Relaxed structures: Pm-3m SrZrO3(100) on I4/mmm CaO2(001)

5 cells of SrZrO3(100) on 8 of CaO2(001), with [02-1] along [110]; the film is strained by +0.0% and +0.0% in the plane and +0.2% along its normal. The learned potential PET-MAD placed the film on the substrate, for up to three pairs of terminations. DFT then relaxed up to 6 Å on each side of the interface, with the rest of the substrate held and the rest of the film rigid, and the same atoms of each slab alone.

The interface (48 Ca, 171 O, 25 Sr and 25 Zr atoms), relaxed in r2SCAN+rVV10:
269
Lattice="6.5462 6.5462 0 -6.5462 6.5462 0 0 0 53.76" pbc="T T F"
O -0.003 3.264 7.459
O -3.276 6.537 7.459
O -0.002 6.537 7.459
O 3.271 6.537 7.459
O -3.276 9.81 7.459
O -0.003 9.81 7.459
O 3.271 9.81 7.459
O -0.002 13.084 7.459
Ca -1.639 4.902 8.281
Ca 1.634 4.902 8.281
Ca -4.912 8.175 8.281
Ca -1.639 8.175 8.281
Ca 1.634 8.175 8.281
Ca 4.907 8.176 8.281
Ca -1.639 11.449 8.281
Ca 1.634 11.449 8.281
O 0 3.267 8.968
O -3.273 6.54 8.968
O 0 6.54 8.968
O 3.273 6.54 8.968
O -3.273 9.813 8.968
O 0 9.813 8.968
O 3.273 9.813 8.968
O 0 13.086 8.968
O 1.622 1.641 10.821
O -1.651 4.914 10.821
O 1.622 4.914 10.821
O 4.895 4.914 10.821
O -1.651 8.188 10.821
O 1.622 8.188 10.821
O 4.895 8.188 10.821
O 1.622 11.461 10.821
Ca -0.01 3.274 11.583
Ca 3.263 3.274 11.583
Ca -3.283 6.547 11.583
Ca -0.01 6.547 11.583
Ca 3.264 6.547 11.583
Ca 6.537 6.547 11.583
Ca -0.01 9.82 11.583
Ca 3.264 9.82 11.583
O -1.637 1.637 12.318
O 1.637 1.637 12.318
O -4.91 4.91 12.318
O -1.637 4.91 12.318
O 1.637 4.91 12.318
O 4.91 4.91 12.318
O -1.637 8.183 12.318
O 1.637 8.183 12.318
O 0 0 14.132
O -3.273 3.273 14.132
O 0 3.273 14.132
O 3.273 3.273 14.132
O -3.273 6.546 14.132
O 0 6.546 14.132
O 3.273 6.546 14.132
O 0 9.819 14.132
Ca -1.637 1.637 14.884
Ca 1.637 1.637 14.884
Ca -4.91 4.91 14.884
Ca -1.637 4.91 14.884
Ca 1.637 4.91 14.884
Ca 4.91 4.91 14.884
Ca -1.637 8.183 14.884
Ca 1.637 8.183 14.884
O 0 0 15.635
O -3.273 3.273 15.635
O 0 3.273 15.635
O 3.273 3.273 15.635
O -3.273 6.546 15.635
O 0 6.546 15.635
O 3.273 6.546 15.635
O 0 9.819 15.635
O -1.637 1.637 17.449
O 1.637 1.637 17.449
O -4.91 4.91 17.449
O -1.637 4.91 17.449
O 1.637 4.91 17.449
O 4.91 4.91 17.449
O -1.637 8.183 17.449
O 1.637 8.183 17.449
Ca 0 0 18.201
Ca -3.273 3.273 18.201
Ca 0 3.273 18.201
Ca 3.273 3.273 18.201
Ca -3.273 6.546 18.201
Ca 0 6.546 18.201
Ca 3.273 6.546 18.201
Ca 0 9.819 18.201
O -1.637 1.637 18.952
O 1.637 1.637 18.952
O -4.91 4.91 18.952
O -1.637 4.91 18.952
O 1.637 4.91 18.952
O 4.91 4.91 18.952
O -1.637 8.183 18.952
O 1.637 8.183 18.952
O 0 0 20.766
O -3.273 3.273 20.766
O 0 3.273 20.766
O 3.273 3.273 20.766
O -3.273 6.546 20.766
O 0 6.546 20.766
O 3.273 6.546 20.766
O 0 9.819 20.766
Ca -1.623 4.949 21.431
Ca -4.844 8.175 21.444
Ca 1.649 11.433 21.396
Ca 1.66 4.893 21.468
Ca 1.581 8.155 21.492
Ca 4.906 8.167 21.458
Ca -1.605 11.368 21.562
Ca -1.621 8.144 21.934
O 0.045 3.291 22.239
O -6.418 6.492 22.239
O 3.321 6.476 22.242
O 3.214 9.816 22.235
O -3.273 6.472 22.271
O 0.053 6.473 22.268
O -3.293 9.796 22.268
O 0.053 9.813 22.27
O -1.549 1.789 23.815
O 4.8 5.015 24.174
O 1.427 5.102 24.292
O 1.679 8.284 24.252
O -4.707 8.372 24.342
O -1.819 5.149 24.351
O -1.445 8.426 24.373
Ca -0.09 0.095 24.496
Ca -3.22 3.328 24.497
Ca 0.016 3.321 24.538
O -4.949 4.973 24.48
Ca 3.193 6.597 24.552
O 4.789 8.104 25.291
Ca -3.072 9.968 25.344
Ca -0.173 6.351 25.5
Ca -3.542 6.601 25.469
Ca 0.229 9.64 25.497
O -1.26 11.475 25.58
O 1.24 1.662 25.712
O -1.638 4.543 25.721
O 1.663 7.849 25.685
O 1.712 4.838 25.754
O -1.766 8.08 25.779
O 1.898 11.155 25.904
O 3.605 3.843 27.8
O -0.342 6.098 27.798
O -3.793 6.773 27.772
O 4.511 7.424 27.795
O 0.394 9.42 27.818
Sr 1.144 2.841 27.998
Sr -3.079 4.304 27.972
Sr 2.142 6.844 27.985
Sr -0.626 11.937 27.984
Sr -1.717 8.141 28.238
O -1.017 3.504 29.231
O 0.285 0.957 29.511
O 1.569 4.836 29.603
Zr 4.829 8.085 29.644
O 2.86 8.861 29.605
O 1.392 11.413 29.621
Zr -0.406 5.461 29.745
Zr -4.345 6.75 29.77
Zr 0.868 9.406 29.816
Zr 3.513 4.161 29.872
O -3.692 8.706 30
O -2.397 5.971 30.077
O 4.234 6.073 30.117
O 0.267 7.435 30.174
O -1.121 9.989 30.188
O -1.674 1.73 31.795
O -0.303 5.194 31.843
O 3.207 4.148 31.909
O -4.517 6.691 31.857
Sr 2.191 6.671 31.922
Sr -1.774 8.062 31.883
O 1.095 9.594 31.883
Sr -0.337 11.972 31.901
Sr 0.907 2.839 31.998
Sr -3.034 4.102 31.979
O 0.231 0.865 33.921
O -1.078 3.483 33.921
Zr 3.505 4.138 33.921
O 1.541 4.792 33.921
Zr -0.423 5.447 33.921
O -2.387 6.101 33.921
O 4.159 6.101 33.921
Zr -4.351 6.756 33.921
O 0.231 7.411 33.921
Zr 4.814 8.065 33.921
O -3.696 8.72 33.921
O 2.85 8.72 33.921
Zr 0.886 9.375 33.921
O -1.078 10.029 33.921
O 1.541 11.338 33.921
Sr 0.886 2.828 35.995
Sr -3.042 4.138 35.995
O 3.505 4.138 35.995
O -0.423 5.447 35.995
O -4.351 6.756 35.995
Sr 2.195 6.756 35.995
Sr -1.732 8.065 35.995
O 4.814 8.065 35.995
O 0.886 9.375 35.995
Sr -0.423 11.993 35.995
O 0.231 0.865 38.069
O -1.078 3.483 38.069
Zr 3.505 4.138 38.069
O 1.541 4.792 38.069
Zr -0.423 5.447 38.069
O -2.387 6.101 38.069
O 4.159 6.101 38.069
Zr -4.351 6.756 38.069
O 0.231 7.411 38.069
Zr 4.814 8.065 38.069
O -3.696 8.72 38.069
O 2.85 8.72 38.069
Zr 0.886 9.375 38.069
O -1.078 10.029 38.069
O 1.541 11.338 38.069
Sr 0.886 2.828 40.144
Sr -3.042 4.138 40.144
O 3.505 4.138 40.144
O -0.423 5.447 40.144
O -4.351 6.756 40.144
Sr 2.195 6.756 40.144
Sr -1.732 8.065 40.144
O 4.814 8.065 40.144
O 0.886 9.375 40.144
Sr -0.423 11.993 40.144
O 0.234 0.862 42.195
O -1.066 3.478 42.191
Zr 3.504 4.137 42.189
O 1.544 4.789 42.195
Zr -0.424 5.446 42.189
O -2.384 6.099 42.195
O 4.171 6.097 42.191
Zr -4.352 6.755 42.189
O 0.244 7.406 42.191
Zr 4.813 8.065 42.189
O -3.684 8.715 42.191
O 2.853 8.717 42.195
Zr 0.885 9.374 42.189
O -1.075 10.026 42.195
O 1.553 11.334 42.191
O 3.511 4.135 44.281
O -0.416 5.444 44.281
O -4.344 6.753 44.281
O 4.82 8.063 44.281
O 0.893 9.372 44.281
Sr 0.874 2.829 44.4
Sr -3.053 4.138 44.4
Sr 2.184 6.756 44.4
Sr -1.744 8.066 44.4
Sr -0.435 11.993 44.4
O 0.232 0.858 46.221
O -1.072 3.477 46.219
Zr 3.5 4.136 46.234
O 1.541 4.785 46.221
Zr -0.428 5.445 46.234
O -2.387 6.095 46.221
O 4.165 6.096 46.219
Zr -4.356 6.755 46.234
O 0.237 7.405 46.219
Zr 4.809 8.064 46.234
O -3.691 8.714 46.219
O 2.85 8.713 46.221
Zr 0.881 9.373 46.234
O -1.078 10.022 46.221
O 1.546 11.333 46.219

The strained slab of Pm-3m SrZrO3(100) alone (75 O, 25 Sr and 25 Zr atoms), relaxed in r2SCAN+rVV10:
125
Lattice="6.5462 6.5462 0 -6.5462 6.5462 0 0 0 32" pbc="T T F"
O -4.584 6.302 6.75
O 3.337 4.647 6.814
O 0.142 5.729 6.793
O 4.734 7.774 6.81
O 1.176 9.301 6.822
Sr 1.157 3.4 6.929
Sr -3.199 4.242 7.034
Sr 2.355 6.957 6.985
Sr -0.435 12.255 6.95
Sr -1.305 8.119 7.094
O -3.543 8.793 8.35
O -1.037 3.59 8.451
O -2.251 6.23 8.477
O -0.926 10.237 8.561
Zr -4.247 6.865 8.674
Zr -1.612 1.624 8.784
Zr 3.623 4.258 8.801
Zr -0.326 5.537 8.793
O 0.29 0.792 8.881
Zr 1.021 9.501 8.857
O 0.26 7.531 9.019
O 2.931 8.691 9.015
O 1.584 4.719 9.12
O -4.656 4.797 9.091
O 4.221 6.185 9.206
Sr 2.307 6.903 10.846
O -4.128 7.01 10.828
O -1.494 1.847 10.89
O 3.687 3.912 10.873
O -0.559 5.457 10.868
O 0.792 9.496 10.915
Sr -0.287 12.087 10.883
Sr 1.02 2.891 11.005
Sr -2.894 4.229 10.976
Sr -1.62 8.159 11.047
O 0.339 0.96 12.938
O -0.971 3.578 12.938
Zr 3.612 4.233 12.938
O 1.648 4.887 12.938
Zr -0.316 5.542 12.938
O -2.28 6.197 12.938
O 4.266 6.197 12.938
Zr -4.244 6.851 12.938
O 0.339 7.506 12.938
Zr 4.921 8.161 12.938
O -3.589 8.815 12.938
O 2.957 8.815 12.938
Zr 0.993 9.47 12.938
O -0.971 10.124 12.938
O 1.648 11.434 12.938
Sr 0.993 2.924 15.012
Sr -2.934 4.233 15.012
O 3.612 4.233 15.012
O -0.316 5.542 15.012
O -4.244 6.851 15.012
Sr 2.303 6.851 15.012
Sr -1.625 8.161 15.012
O 4.921 8.161 15.012
O 0.993 9.47 15.012
Sr -0.316 12.088 15.012
O 0.339 0.96 17.087
O -0.971 3.578 17.087
Zr 3.612 4.233 17.087
O 1.648 4.887 17.087
Zr -0.316 5.542 17.087
O -2.28 6.197 17.087
O 4.266 6.197 17.087
Zr -4.244 6.851 17.087
O 0.339 7.506 17.087
Zr 4.921 8.161 17.087
O -3.589 8.815 17.087
O 2.957 8.815 17.087
Zr 0.993 9.47 17.087
O -0.971 10.124 17.087
O 1.648 11.434 17.087
Sr 0.993 2.924 19.161
Sr -2.934 4.233 19.161
O 3.612 4.233 19.161
O -0.316 5.542 19.161
O -4.244 6.851 19.161
Sr 2.303 6.851 19.161
Sr -1.625 8.161 19.161
O 4.921 8.161 19.161
O 0.993 9.47 19.161
Sr -0.316 12.088 19.161
O 0.341 0.957 21.212
O -0.959 3.574 21.209
Zr 3.611 4.232 21.207
O 1.651 4.885 21.212
Zr -0.317 5.541 21.207
O -2.277 6.194 21.212
O 4.279 6.192 21.209
Zr -4.245 6.85 21.207
O 0.351 7.501 21.209
Zr 4.92 8.16 21.207
O -3.577 8.81 21.209
O 2.96 8.812 21.212
Zr 0.993 9.469 21.207
O -0.968 10.122 21.212
O 1.66 11.429 21.209
O 3.618 4.23 23.298
O -0.309 5.539 23.298
O -4.237 6.848 23.298
O 4.928 8.158 23.298
O 1 9.467 23.298
Sr 0.982 2.924 23.417
Sr -2.946 4.233 23.417
Sr 2.291 6.851 23.417
Sr -1.637 8.161 23.417
Sr -0.328 12.088 23.417
O 0.339 0.953 25.238
O -0.965 3.572 25.236
O 1.648 4.88 25.238
O -2.28 6.19 25.238
O 4.272 6.191 25.236
O 0.344 7.5 25.236
O -3.584 8.809 25.236
O 2.957 8.808 25.238
O -0.971 10.117 25.238
O 1.653 11.428 25.236
Zr 3.607 4.231 25.252
Zr -0.321 5.54 25.252
Zr -4.248 6.85 25.252
Zr 4.916 8.159 25.252
Zr 0.989 9.468 25.252

The interface (48 Ca, 171 O, 25 Sr and 25 Zr atoms), relaxed in r2SCAN+rVV10:
269
Lattice="6.5462 6.5462 0 -6.5462 6.5462 0 0 0 53.76" pbc="T T F"
O -0.003 3.264 7.336
O -3.276 6.537 7.336
O -0.002 6.537 7.336
O 3.271 6.537 7.336
O -3.276 9.81 7.336
O -0.003 9.81 7.336
O 3.271 9.81 7.336
O -0.002 13.084 7.336
Ca -1.639 4.902 8.159
Ca 1.634 4.902 8.159
Ca -4.912 8.175 8.159
Ca -1.639 8.175 8.159
Ca 1.634 8.175 8.159
Ca 4.907 8.176 8.159
Ca -1.639 11.449 8.159
Ca 1.634 11.449 8.159
O 0 3.267 8.845
O -3.273 6.54 8.845
O 0 6.54 8.845
O 3.273 6.54 8.845
O -3.273 9.813 8.845
O 0 9.813 8.845
O 3.273 9.813 8.845
O 0 13.086 8.845
O 1.622 1.641 10.698
O -1.651 4.914 10.698
O 1.622 4.914 10.698
O 4.895 4.914 10.698
O -1.651 8.188 10.698
O 1.622 8.188 10.698
O 4.895 8.188 10.698
O 1.622 11.461 10.698
Ca -0.01 3.274 11.46
Ca 3.263 3.274 11.46
Ca -3.283 6.547 11.46
Ca -0.01 6.547 11.46
Ca 3.264 6.547 11.46
Ca 6.537 6.547 11.46
Ca -0.01 9.82 11.46
Ca 3.264 9.82 11.46
O -1.637 1.637 12.196
O 1.637 1.637 12.196
O -4.91 4.91 12.196
O -1.637 4.91 12.196
O 1.637 4.91 12.196
O 4.91 4.91 12.196
O -1.637 8.183 12.196
O 1.637 8.183 12.196
O 0 0 14.009
O -3.273 3.273 14.009
O 0 3.273 14.009
O 3.273 3.273 14.009
O -3.273 6.546 14.009
O 0 6.546 14.009
O 3.273 6.546 14.009
O 0 9.819 14.009
Ca -1.637 1.637 14.761
Ca 1.637 1.637 14.761
Ca -4.91 4.91 14.761
Ca -1.637 4.91 14.761
Ca 1.637 4.91 14.761
Ca 4.91 4.91 14.761
Ca -1.637 8.183 14.761
Ca 1.637 8.183 14.761
O 0 0 15.513
O -3.273 3.273 15.513
O 0 3.273 15.513
O 3.273 3.273 15.513
O -3.273 6.546 15.513
O 0 6.546 15.513
O 3.273 6.546 15.513
O 0 9.819 15.513
O -1.637 1.637 17.326
O 1.637 1.637 17.326
O -4.91 4.91 17.326
O -1.637 4.91 17.326
O 1.637 4.91 17.326
O 4.91 4.91 17.326
O -1.637 8.183 17.326
O 1.637 8.183 17.326
Ca 0 0 18.078
Ca -3.273 3.273 18.078
Ca 0 3.273 18.078
Ca 3.273 3.273 18.078
Ca -3.273 6.546 18.078
Ca 0 6.546 18.078
Ca 3.273 6.546 18.078
Ca 0 9.819 18.078
O -1.637 1.637 18.829
O 1.637 1.637 18.829
O -4.91 4.91 18.829
O -1.637 4.91 18.829
O 1.637 4.91 18.829
O 4.91 4.91 18.829
O -1.637 8.183 18.829
O 1.637 8.183 18.829
O 0 0 20.643
O -3.273 3.273 20.643
O 0 3.273 20.643
O 3.273 3.273 20.643
O -3.273 6.546 20.643
O 0 6.546 20.643
O 3.273 6.546 20.643
O 0 9.819 20.643
Ca -1.653 4.912 21.418
Ca 1.657 4.927 21.416
Ca 4.907 8.149 21.424
Ca -4.875 8.161 21.424
Ca -1.627 8.175 21.359
Ca 1.644 8.176 21.361
Ca -1.627 11.447 21.364
Ca 1.643 11.446 21.363
O 0.033 3.257 22.113
O -3.256 6.53 22.139
O 3.288 6.526 22.139
O 0.011 6.592 22.134
O -3.189 9.808 22.135
O 0.019 9.801 22.147
O 3.23 9.796 22.134
O 0.023 13.011 22.135
O -1.649 4.931 23.887
O 1.661 4.929 23.901
O -4.893 8.169 23.896
O 4.896 8.169 23.881
O -4.785 4.836 24.231
O 4.995 5.025 24.237
O 1.567 8.065 24.233
O -1.749 8.257 24.243
Ca 0.001 3.273 24.388
Ca 3.218 3.373 24.583
Ca -0.095 6.486 24.574
Ca -6.435 6.604 24.59
Ca 3.334 9.714 24.574
Ca 0.01 9.811 25.046
Ca -3.265 6.539 25.136
Ca 3.283 6.542 25.134
O -1.468 1.6 25.377
O 1.68 1.793 25.394
O -1.663 4.74 25.383
O 1.478 4.939 25.399
O -1.467 8.096 25.723
O 1.726 8.327 25.718
O -1.699 11.291 25.719
O 1.494 11.519 25.717
O -3.257 6.527 27.427
O 3.296 6.525 27.426
Zr 0.027 3.245 27.933
O -0.578 1.238 27.969
O 2.031 2.637 28.023
O -1.974 3.864 28.003
Zr -3.924 4.618 27.978
Zr 5.204 5.847 27.978
Zr 1.393 7.198 27.985
Zr -2.571 8.429 27.984
O 0.647 5.244 28.051
O -0.568 7.825 28.281
O 1.993 9.203 28.275
O -1.94 10.39 28.289
O 0.619 11.758 28.284
Sr 2.609 4.507 29.841
Sr -1.226 5.834 29.839
Sr -5.273 7.213 29.824
Sr 3.985 8.557 29.826
O 0.003 3.197 29.889
O -3.677 4.999 29.904
O 4.825 6.109 29.904
O 1.799 6.972 29.907
O -2.811 8.024 29.907
Sr 0.028 9.796 29.905
O -0.599 7.857 31.819
O 1.967 9.162 31.825
O -1.896 10.416 31.805
O 0.654 11.717 31.814
O 2.04 2.725 31.94
O -1.982 3.774 31.948
O 0.554 5.253 31.916
O -0.495 1.231 31.973
Zr 0.025 3.243 31.979
Zr -3.899 4.595 31.957
Zr 5.227 5.868 31.956
Zr 1.375 7.172 31.955
Zr -2.594 8.446 31.954
O -3.244 6.519 32.285
O 3.293 6.492 32.285
O 0.027 3.247 34.015
O -3.901 4.556 34.015
Sr 2.646 4.556 34.015
Sr -1.282 5.865 34.015
O 5.264 5.865 34.015
Sr -5.21 7.175 34.015
O 1.336 7.175 34.015
O -2.591 8.484 34.015
Sr 3.955 8.484 34.015
Sr 0.027 9.793 34.015
O -0.628 1.283 36.089
O 1.991 2.592 36.089
Zr 0.027 3.247 36.089
O -1.937 3.901 36.089
Zr -3.901 4.556 36.089
O 0.682 5.211 36.089
Zr 5.264 5.865 36.089
O -3.246 6.52 36.089
O 3.3 6.52 36.089
Zr 1.336 7.175 36.089
O -0.628 7.829 36.089
Zr -2.591 8.484 36.089
O 1.991 9.138 36.089
O -1.937 10.448 36.089
O 0.682 11.757 36.089
O 0.027 3.247 38.164
O -3.901 4.556 38.164
Sr 2.646 4.556 38.164
Sr -1.282 5.865 38.164
O 5.264 5.865 38.164
Sr -5.21 7.175 38.164
O 1.336 7.175 38.164
O -2.591 8.484 38.164
Sr 3.955 8.484 38.164
Sr 0.027 9.793 38.164
O -0.628 1.283 40.238
O 1.991 2.592 40.238
Zr 0.027 3.247 40.238
O -1.937 3.901 40.238
Zr -3.901 4.556 40.238
O 0.682 5.211 40.238
Zr 5.264 5.865 40.238
O -3.246 6.52 40.238
O 3.3 6.52 40.238
Zr 1.336 7.175 40.238
O -0.628 7.829 40.238
Zr -2.591 8.484 40.238
O 1.991 9.138 40.238
O -1.937 10.448 40.238
O 0.682 11.757 40.238
Sr 2.634 4.697 42.246
Sr -1.294 6.006 42.246
Sr -5.221 7.315 42.246
Sr 3.943 8.624 42.246
Sr 0.015 9.934 42.246
O 0.032 3.133 42.296
O -3.895 4.442 42.296
O 5.269 5.751 42.296
O 1.342 7.06 42.296
O -2.586 8.37 42.296
O -0.582 1.244 44.329
O 0.727 5.172 44.329
O -3.201 6.481 44.329
O 2.037 9.099 44.329
O -1.891 10.409 44.329
O 1.991 2.521 44.359
Zr 0.047 3.277 44.405
O -1.937 3.83 44.359
Zr -3.881 4.586 44.405
Zr 5.284 5.895 44.405
O 3.3 6.449 44.359
Zr 1.356 7.204 44.405
O -0.628 7.758 44.359
Zr -2.572 8.514 44.405
O 0.681 11.686 44.359
Sr 2.725 4.789 46.171
Sr -1.203 6.098 46.171
Sr -5.131 7.408 46.171
Sr 4.034 8.717 46.171
Sr 0.106 10.026 46.171
O -0.04 2.986 46.432
O -3.968 4.295 46.432
O 5.197 5.604 46.432
O 1.269 6.913 46.432
O -2.659 8.223 46.432

The strained slab of Pm-3m SrZrO3(100) alone (75 O, 25 Sr and 25 Zr atoms), relaxed in r2SCAN+rVV10:
125
Lattice="6.5462 6.5462 0 -6.5462 6.5462 0 0 0 32" pbc="T T F"
O -3.246 6.526 6.527
O 3.296 6.508 6.527
O -0.613 1.272 6.996
O 2.005 2.61 7.046
Zr 0.027 3.246 6.981
O -1.943 3.897 7.034
Zr -3.885 4.646 7.017
Zr 5.181 5.885 7.019
Zr 1.424 7.165 7.027
Zr -2.605 8.403 7.028
O 0.674 5.22 7.078
O -0.581 7.818 7.229
O 2.007 9.185 7.212
O -1.945 10.406 7.24
O 0.64 11.771 7.225
Sr -5.292 7.203 8.846
Sr 3.978 8.576 8.85
O 0.009 3.198 8.942
Sr 2.623 4.493 8.857
O -3.677 4.948 8.943
Sr -1.211 5.847 8.86
O 4.881 6.115 8.944
O 1.758 6.977 8.947
O -2.814 8.073 8.948
Sr 0.033 9.799 8.852
O -1.886 10.424 10.841
O -0.6 7.867 10.856
O 1.967 9.159 10.866
O 0.664 11.717 10.854
O -0.468 1.226 11.029
O 2.052 2.753 10.999
Zr 0.029 3.246 11.021
O -1.987 3.751 11.002
Zr -3.896 4.589 11.004
O 0.53 5.265 10.972
Zr 5.238 5.868 11.004
Zr 1.37 7.176 11.003
Zr -2.588 8.457 11.002
O -3.234 6.519 11.304
O 3.296 6.494 11.304
O 0.031 3.249 13.058
O -3.897 4.559 13.058
Sr 2.649 4.559 13.058
Sr -1.279 5.868 13.058
O 5.268 5.868 13.058
Sr -5.206 7.177 13.058
O 1.34 7.177 13.058
O -2.588 8.486 13.058
Sr 3.959 8.486 13.058
Sr 0.031 9.796 13.058
O -0.624 1.285 15.132
O 1.995 2.595 15.132
Zr 0.031 3.249 15.132
O -1.933 3.904 15.132
Zr -3.897 4.559 15.132
O 0.685 5.213 15.132
Zr 5.268 5.868 15.132
O -3.242 6.522 15.132
O 3.304 6.522 15.132
Zr 1.34 7.177 15.132
O -0.624 7.832 15.132
Zr -2.588 8.486 15.132
O 1.995 9.141 15.132
O -1.933 10.45 15.132
O 0.685 11.759 15.132
O 0.031 3.249 17.207
O -3.897 4.559 17.207
Sr 2.649 4.559 17.207
Sr -1.279 5.868 17.207
O 5.268 5.868 17.207
Sr -5.206 7.177 17.207
O 1.34 7.177 17.207
O -2.588 8.486 17.207
Sr 3.959 8.486 17.207
Sr 0.031 9.796 17.207
O -0.624 1.285 19.281
O 1.995 2.595 19.281
Zr 0.031 3.249 19.281
O -1.933 3.904 19.281
Zr -3.897 4.559 19.281
O 0.685 5.213 19.281
Zr 5.268 5.868 19.281
O -3.242 6.522 19.281
O 3.304 6.522 19.281
Zr 1.34 7.177 19.281
O -0.624 7.832 19.281
Zr -2.588 8.486 19.281
O 1.995 9.141 19.281
O -1.933 10.45 19.281
O 0.685 11.759 19.281
O 0.036 3.135 21.339
O -3.892 4.444 21.339
Sr 2.638 4.699 21.289
O 5.273 5.754 21.339
Sr -1.29 6.009 21.289
O 1.345 7.063 21.339
Sr -5.218 7.318 21.289
O -2.582 8.372 21.339
Sr 3.947 8.627 21.289
Sr 0.019 9.936 21.289
O -0.578 1.246 23.372
O 1.994 2.524 23.402
Zr 0.05 3.279 23.448
O -1.933 3.833 23.402
Zr -3.877 4.588 23.448
O 0.731 5.174 23.372
Zr 5.287 5.898 23.448
O -3.197 6.484 23.372
O 3.304 6.451 23.402
Zr 1.36 7.207 23.448
O -0.624 7.761 23.402
Zr -2.568 8.516 23.448
O 2.04 9.102 23.372
O -1.887 10.411 23.372
O 0.685 11.688 23.402
Sr 2.728 4.792 25.214
Sr -1.199 6.101 25.214
Sr -5.127 7.41 25.214
Sr 4.038 8.72 25.214
Sr 0.11 10.029 25.214
O -0.037 2.988 25.475
O -3.965 4.298 25.475
O 5.2 5.607 25.475
O 1.272 6.916 25.475
O -2.655 8.225 25.475
